Relaxed surfaces of TlCu3Al4O12 (Im-3)

Miller indices refer to the conventional cell with roughly a = 7.1 Å. A slab's termination, or an adsorbate's site, needn't be the most stable one. Unless it was free, the lattice is the bulk crystal's, which may come from another functional.

A (110) slab (12 Al, 9 Cu, 36 O and 3 Tl atoms), relaxed in r2SCAN with the first 24 atoms held:
60
Lattice="6.1672 0 0 -2.0557 5.8145 0 0 0 28.8373" pbc="T T F"
O -0.546 1.914 11.566
O 2.125 5.692 11.566
O 1.987 1.282 12.236
O 3.565 3.514 12.236
O -0.069 4.41 12.448
Tl 0 0 13.118
Al 3.084 0 13.118
Al -1.028 2.907 13.118
Cu 2.056 2.907 13.118
O 4.18 1.405 13.787
O 0.546 2.301 14
O 2.125 4.532 14
O 1.987 0.123 14.669
O 4.658 3.9 14.669
O 5.621 0.386 15.551
Al 1.028 1.454 15.635
Cu 4.111 1.454 15.635
Cu 0 4.361 15.635
Al 3.084 4.361 15.635
O 2.602 2.521 15.72
O 0.069 2.784 16.602
O 1.509 4.822 16.602
O 1.509 0.607 17.271
O 4.043 4.189 17.271
O 1.607 0.558 7.205
O 4.121 4.113 7.205
O 3.996 1.535 7.498
Tl 2.161 2.833 7.89
Cu -2.013 5.784 7.984
Al 3.073 0.117 8.23
Al 5.025 2.878 8.23
O 0.164 4.245 8.614
O 0.109 1.647 8.85
O 2.595 5.163 8.85
O 2.596 0.969 9.746
O 4.063 3.044 9.746
O 1.503 3.298 10.528
Al 1.016 1.47 10.577
Cu 0.008 4.356 10.565
Al 3.064 4.367 10.577
O -1.524 5.439 10.634
Cu 4.099 1.463 10.673
O 4.014 1.523 17.502
Cu 6.149 0.013 18.101
Al -1.025 2.937 18.172
Tl 2.057 2.907 18.159
Al 1.001 5.802 18.172
O 0.194 4.223 18.849
O 0.015 1.601 19.006
O 2.607 5.267 19.006
O 2.493 1.034 19.731
O 3.967 3.119 19.731
Al 0.853 1.403 20.62
Al 3.073 4.542 20.62
Cu 4.018 1.519 20.677
O 1.63 3.209 20.896
Cu 0.135 4.265 20.906
O -1.432 5.374 21.02
O -0.596 2.121 21.488
O 1.913 5.67 21.488

A (100) slab (12 Al, 9 Cu, 36 O and 3 Tl atoms), relaxed in r2SCAN:
60
Lattice="7.1213 0 0 0 7.1213 0 0 0 25.0819" pbc="T T F"
O 3.619 2.403 6.979
O 3.619 4.718 6.979
O 1.249 0 7.14
Al 2.45 1.375 7.74
Al 2.45 5.746 7.74
O 3.547 0 7.939
Cu 4.601 3.561 7.895
Tl 6.639 0 8.324
O 5.844 2.334 8.78
Cu 0.098 3.561 8.779
O 5.844 4.787 8.78
O 1.307 2.172 8.87
O 1.307 4.949 8.87
Cu 3.607 0 9.956
O 5.387 0 10.066
O 1.852 0 10.179
O 3.59 1.849 10.218
O 3.59 5.272 10.218
Al 1.718 1.775 10.725
Al 5.41 1.818 10.733
Al 1.718 5.346 10.725
Al 5.41 5.304 10.733
O 7.119 1.376 11.248
O 1.526 3.561 11.235
O 7.119 5.746 11.248
O 5.585 3.561 11.254
Cu 3.56 0 12.541
Cu 7.111 0 12.541
O 4.834 1.328 12.541
O 2.318 1.371 12.541
Cu 0.017 3.561 12.541
Tl 3.534 3.561 12.541
O 2.318 5.75 12.541
O 4.834 5.793 12.541
O 7.119 1.376 13.833
O 1.526 3.561 13.847
O 5.585 3.561 13.828
O 7.119 5.746 13.833
Al 5.41 1.818 14.349
Al 5.41 5.304 14.349
Al 1.718 1.775 14.357
Al 1.718 5.346 14.357
O 1.852 0 14.903
O 3.59 1.849 14.864
O 3.59 5.272 14.864
O 5.387 0 15.015
Cu 3.607 0 15.126
O 1.307 2.172 16.212
O 1.307 4.949 16.212
O 5.844 2.334 16.302
Cu 0.098 3.561 16.303
O 5.844 4.787 16.302
Tl 6.639 0 16.758
O 3.547 0 17.143
Cu 4.601 3.561 17.187
Al 2.45 1.375 17.342
Al 2.45 5.746 17.342
O 1.249 0 17.941
O 3.619 2.403 18.103
O 3.619 4.718 18.103

A (301) slab (20 Al, 15 Cu, 60 O and 5 Tl atoms), relaxed in r2SCAN with the first 37 atoms held:
100
Lattice="7.1213 0 0 3.5606 11.2597 0 0 0 25.3186" pbc="T T F"
O 1.367 0.395 10.744
O 5.755 0.395 10.744
Al 1.78 2.252 10.802
Al 5.341 2.252 10.802
Cu 3.561 7.882 10.802
Cu 7.121 7.882 10.802
O 2.194 4.109 10.859
O 4.927 4.109 10.859
O 5.874 9.178 11.234
O 8.369 9.178 11.234
O 7.121 2.627 11.363
O 3.561 6.266 11.704
Cu 0 0 11.928
Tl 3.561 0 11.928
Al 1.78 5.63 11.928
Al 5.341 5.63 11.928
O 7.121 4.994 12.152
O 3.561 8.633 12.493
O 2.313 2.081 12.622
O 4.808 2.081 12.622
O 5.755 7.15 12.996
O 8.488 7.15 12.996
Cu 3.561 3.378 13.054
Cu 7.121 3.378 13.054
Al 5.341 9.008 13.054
Al 8.902 9.008 13.054
O 4.927 10.865 13.111
O 9.315 10.865 13.111
O 2.313 4.674 13.486
O 4.808 4.674 13.486
O 7.121 9.382 13.615
O 7.121 1.762 13.956
Al 1.78 1.126 14.18
Al 5.341 1.126 14.18
Tl 3.561 6.756 14.18
Cu 7.121 6.756 14.18
O 3.561 0.49 14.404
Tl 3.564 9.787 6.588
O 7.121 3.434 6.912
O 3.559 2.781 7.372
Al 1.715 3.415 7.562
Al 5.405 3.414 7.563
O 7.121 6.948 7.945
O 1.292 0.023 8.112
O 5.835 0.02 8.112
Cu 7.121 8.767 8.188
O 2.052 5.029 8.265
O 5.069 5.029 8.265
Cu 3.555 1.024 8.404
O 5.357 8.648 8.374
O 8.885 8.648 8.374
Cu 7.122 1.211 8.538
Al 5.326 6.819 8.665
Al 8.916 6.819 8.665
O 1.285 2.479 9.013
O 5.836 2.477 9.012
O 3.56 6.955 9.145
O 7.121 10.451 9.078
Cu 3.56 4.604 9.598
Al 5.202 10.169 9.591
Al 9.041 10.17 9.59
Tl 7.121 4.469 9.85
O 3.561 9.523 9.996
O 3.56 1.731 10.276
O 5.881 6.582 10.374
O 8.361 6.582 10.374
O 7.113 4.15 14.705
O 4.832 8.819 14.864
O 9.456 8.77 14.853
Cu 3.565 10.075 15.228
O 2.229 2.612 15.318
O 4.923 2.598 15.306
Al 5.348 4.393 15.261
O 5.733 6.341 15.343
Cu 7.137 10.135 15.289
Al 1.74 4.429 15.37
O 8.507 6.333 15.366
O 5.847 0.046 15.61
O 1.267 0.074 15.618
O 3.536 4.86 15.862
O 7.136 8.478 16.073
Cu 3.585 2.155 16.526
Al 8.867 7.9 16.568
Al 5.392 8.072 16.552
O 3.59 7.392 16.711
O 7.14 10.957 16.922
O 8.158 4.268 17.149
O 5.627 4.469 17.208
Cu 4.334 5.806 17.214
Tl 7.109 2.428 17.402
Al 5.28 11.222 17.364
Al 8.998 11.169 17.363
Cu 7.012 5.629 17.581
O 9.043 9.41 17.562
O 5.251 9.49 17.622
O 2.259 1.67 17.709
O 4.949 1.66 17.694
O 8.329 6.742 17.892
O 7.133 0.342 18.009
O 5.668 6.813 17.966

A (310) slab (20 Al, 15 Cu, 60 O and 5 Tl atoms), relaxed in r2SCAN with the first 36 atoms held:
100
Lattice="7.1213 0 0 -3.5606 11.2597 0 0 0 25.6597" pbc="T T F"
O -1.248 5.198 10.749
O 1.248 5.198 10.749
O 0 2.817 10.953
O -1.367 10.191 10.972
O 1.367 10.191 10.972
O 3.561 6.532 11.068
Cu 0 1.126 11.704
Cu 3.561 1.126 11.704
Al -1.78 6.756 11.704
Al 1.78 6.756 11.704
O 0 6.98 12.34
O 2.194 3.32 12.435
O 4.927 3.32 12.435
O 3.561 10.695 12.455
O -2.313 8.314 12.659
O 2.313 8.314 12.659
Tl 0 4.504 12.83
Cu 3.561 4.504 12.83
Al -1.78 10.134 12.83
Al 1.78 10.134 12.83
O 2.313 0.694 13
O 4.808 0.694 13
O 2.194 5.687 13.224
O 4.927 5.687 13.224
O 0 9.573 13.204
O 0 2.028 13.32
Al 1.78 2.252 13.956
Al 5.341 2.252 13.956
Cu 0 7.882 13.956
Cu 3.561 7.882 13.956
O 3.561 2.476 14.592
O 0 6.191 14.707
O -2.194 10.076 14.687
O 2.194 10.076 14.687
O 1.248 3.81 14.911
O 5.874 3.81 14.911
O 3.195 3.788 6.768
Tl 4.208 2.206 7.49
O 0.094 8.041 7.649
O 5.881 0.984 7.806
O 1.382 1.131 7.875
Cu 0.1 9.793 7.983
Al 2.429 4.433 8.171
O 1.551 5.972 8.24
Cu 0.028 2.211 8.254
O -1.461 6.037 8.277
O 1.892 9.641 8.323
O -1.706 9.713 8.256
Al 1.769 7.777 8.443
Al -1.59 7.888 8.386
O 3.674 7.638 8.609
O 3.635 0.149 8.719
O 5.81 3.337 8.695
O 1.208 3.425 8.838
Al 1.843 0.125 9.319
Al 5.376 0.043 9.392
Cu 0.009 5.541 9.412
Cu 4.171 5.954 9.436
O 3.507 4.05 9.73
O 0.031 0.075 10.007
O -1.325 7.826 10.217
O 1.364 7.811 10.223
O 4.869 1.534 10.468
O 2.28 1.551 10.477
Al 5.325 3.308 10.457
Al 1.783 3.318 10.579
Cu 0.01 9.008 10.653
Tl 3.582 9.057 10.65
Cu 0.015 0.001 15.032
Al 1.78 5.697 15.085
Tl 0.023 11.233 15.064
Al -1.805 5.723 15.198
O -2.268 7.485 15.175
O 2.295 7.458 15.199
O 1.377 1.191 15.435
O 5.787 1.169 15.442
O 0.02 8.831 15.581
O 3.482 5.013 15.897
Cu 4.316 3.052 16.212
Cu 0.043 3.436 16.239
Al -1.837 9.016 16.172
Al 1.956 8.959 16.22
O 1.215 5.662 16.865
O -1.403 5.825 17
O 3.641 8.934 16.97
O -1.223 10.641 17.145
Al 1.733 1.208 17.235
O 3.72 1.551 17.153
O 1.47 10.538 17.24
Al 5.616 1.035 17.296
O 5.763 2.933 17.379
O 1.538 3.054 17.4
Cu -0.01 6.863 17.417
Al 2.448 4.577 17.457
O 1.272 8.12 17.845
O 0.129 0.824 17.868
Tl 3.823 7.043 17.876
O -1.178 8.193 17.87
Cu 0.081 9.55 17.866
O 3.271 5.319 18.792

A (411) slab (28 Al, 21 Cu, 84 O and 7 Tl atoms), relaxed in r2SCAN with the first 52 atoms held:
140
Lattice="10.071 0 0 -5.0355 10.6819 0 0 0 26.1744" pbc="T T F"
O 5.918 2.273 10.892
O -3.484 10.187 10.917
O -2.602 7.677 11.353
O 4.153 3.937 11.481
O 3.484 1.327 11.562
Al 2.518 2.967 11.576
Al 7.553 2.967 11.576
O 1.551 4.607 11.591
Cu 0 8.308 11.576
Tl 5.036 8.308 11.576
O 0.882 1.998 11.672
O 2.602 8.939 11.799
O 3.484 6.43 12.236
O -0.882 3.661 12.26
Cu 2.518 0 12.416
Cu 7.553 0 12.416
O 5.705 0.079 12.444
Al 0 5.341 12.416
Al 5.036 5.341 12.416
O 4.366 10.602 12.388
O 6.587 4.252 12.596
O 0.882 7.021 12.571
O 7.469 1.743 13.032
O -1.551 6.075 13.24
O -0.882 8.684 13.159
Cu 0 2.374 13.255
Tl 5.036 2.374 13.255
Al -2.518 7.715 13.255
Al 2.518 7.715 13.255
O -3.484 9.355 13.27
O 5.918 6.745 13.351
O 2.602 3.005 13.478
O 3.484 0.495 13.914
O 4.153 8.409 13.939
Cu 2.518 4.748 14.094
O 4.366 4.668 14.066
Cu 7.553 4.748 14.094
O 0.669 4.827 14.122
Al 0 10.088 14.094
Al 5.036 10.088 14.094
O 0.882 1.086 14.249
O 1.551 9 14.274
O 2.434 6.49 14.71
O -0.882 2.75 14.838
O 8.52 0.14 14.919
Al 2.518 1.78 14.933
Al 7.553 1.78 14.933
O 6.587 3.421 14.948
Tl 0 7.121 14.933
Cu 5.036 7.121 14.933
O 5.918 0.811 15.029
O -2.434 7.752 15.156
O 5.491 0.655 6.783
O 3.319 2.917 7.121
O 0.651 7.551 7.439
O 4.206 7.104 7.455
Al 4.706 2.015 7.564
Cu 2.39 7.251 7.622
O 8.307 2.58 7.747
O 0.775 3.658 7.726
Al -0.089 2.221 7.757
Tl -0.105 9.628 7.82
O 6.289 5.503 7.907
O -1.327 5.521 8.015
O 2.757 9.041 8.009
Cu -2.609 6.81 8.149
Al 2.506 3.971 8.272
Al 7.425 4.137 8.278
Cu 4.531 8.727 8.332
O 5.957 3.004 8.391
O -2.371 10.144 8.398
O 0.573 1.051 8.84
O -1.388 7.89 8.843
Cu 7.399 1.301 8.901
O 1.69 5.662 8.93
O 6.14 7.953 8.913
Cu 2.434 1.131 9.008
O 4.018 4.732 9.013
Al 4.964 6.248 8.972
Al 0.022 6.665 8.977
O 4.228 1.223 9.131
O 2.266 2.873 9.722
O 1.457 10.581 9.741
Cu 5.009 3.503 9.935
O 3.581 7.278 9.922
Al -2.439 9.018 9.896
O 4.204 9.768 9.875
O 0.949 7.923 10.038
Al 2.431 9.019 9.964
Tl 0.022 3.65 10.104
O 7.652 4.185 10.103
O 8.609 1.774 10.416
O -0.62 5.859 10.638
Al -0.011 0.579 10.715
Al 5.013 0.574 10.731
Cu 2.553 5.985 10.693
O 5.731 5.961 10.706
O -0.878 9.621 10.652
Cu -2.5 5.925 10.758
O 4.189 2.509 15.548
O -1.527 5.272 15.596
O -0.658 9.389 15.687
O -4.293 9.499 15.7
Cu -2.487 9.497 15.675
Al 0.059 4.036 15.75
Al 5.066 4.183 15.775
Cu 2.544 9.44 15.802
O 5.917 5.846 15.892
O 1.545 3.003 16.02
O 2.573 0.511 16.283
O 4.074 7.576 16.411
Cu 5.025 1.264 16.583
O 3.496 4.719 16.669
O 0.906 5.534 16.74
Al -2.67 6.7 16.685
O 1.48 8.148 16.74
O 7.585 1.946 16.846
Al 2.528 6.524 16.764
Al 5.159 9.079 17.327
O -0.979 7.329 17.387
Al -0.087 9.02 17.386
O 3.498 9.897 17.366
Cu 2.705 3.233 17.455
Cu 7.561 3.676 17.528
O 5.773 3.87 17.546
O -0.642 3.725 17.579
O 0.867 10.611 17.563
Cu -0.597 5.584 17.762
O 6.258 7.67 17.777
Al 7.493 0.539 17.941
O 4.048 1.75 18.015
Al 2.622 0.422 18.086
O -2.4 5.397 18.135
Tl 5.021 5.868 18.286
O -1.326 9.76 18.431
O -4.062 10.335 18.358
O 3.063 6.524 18.545
O 1.891 2.096 18.649
Tl -0.083 1.615 18.824
O 8.132 1.175 19.436
